LaSeO3F (P21/m)

The starting structure is a guess, made by putting other elements into another crystal's structure, and relaxing or resizing it with learned potentials.

Our DFT code relaxed the cell in HSE06, with our DFT code's soft PAW datasets, plane waves to 420 eV, Gaussian smearing of 0.02 eV. A copy was also relaxed with r2SCAN (our DFT code), the machine-learned potential SevenNet-l3i5+D3(BJ) and r2SCAN+D3(BJ)-ATM (our DFT code).

Computing times, on virtual CPUs of a shared AMD EPYC server
Method | k-points | One run
HSE06 (our DFT code) | 6×4×4 | 70 s on 4 CPUs
HSE06 (VASP) | 4×3×3 | not given
r2SCAN (our DFT code) | 6×4×4 | 76 s on 1 CPU
r2SCAN+D3(BJ)-ATM (our DFT code) | 6×4×4 | 38 s on 1 CPU
TASK (VASP) | 6×4×4 | not given
HISS (our DFT code) | 3×2×2 | 51 s on 1 CPU
SevenNet-l3i5+D3(BJ) | n/a | under 1 s on 1 CPU
One run is the wall time to compute the 12-atom cell from scratch, at fixed geometry with those k-points, plus any analysis of its bands, orbitals and charges, which differs between methods. Semilocal runs correct the energies, forces and stresses of HSE06 (VASP) for a coarse k-mesh, and a single run's time leaves them out.

Property | HSE06 | r2SCAN | SevenNet-l3i5+D3(BJ) | r2SCAN+D3(BJ)-ATM
Band gap (eV) | 5.84 | 4.63 | n/a | 4.51
Formation energy (eV/atom) | −2.470 | −2.540 | −2.433 | −2.550
Volume per atom (Å³) | 19.61 | 19.48 | 19.22 | 19.09
Bulk modulus (GPa) | n/a | n/a | 39 | n/a
Harmonic-mean electron mass (m_e) | n/a | 2.654 | n/a | 2.359
Harmonic-mean hole mass (m_e) | n/a | 2.22 | n/a | 1.90

In HSE06 the gap is indirect; the valence edge is mainly O p. TASK in the program VASP disagrees on the harmonic-mean electron mass, giving 3.785 m_e. PBEsol+D3 in the program GPAW has no result, as it didn't converge within the allowed steps.

At 0 K, PBEsol in our DFT code finds no imaginary vibration at the zone centre.

The crystal is monoclinic, P21/m (No. 11), with a = 4.695 Å, b = 7.396 Å, c = 6.825 Å, β = 96.7°. Its sites are O 2e (0.058, 3/4, 0.499), 4f (0.075, 0.080, 0.182); F 2e (0.545, 3/4, 0.156); Se 2e (0.186, 1/4, 0.343); La 2e (0.045, 3/4, 0.147). La has 2 F at 2.34 to 2.36 and 5 O at 2.40 to 2.58 Å; Se has 3 O at 1.66 to 1.71 Å.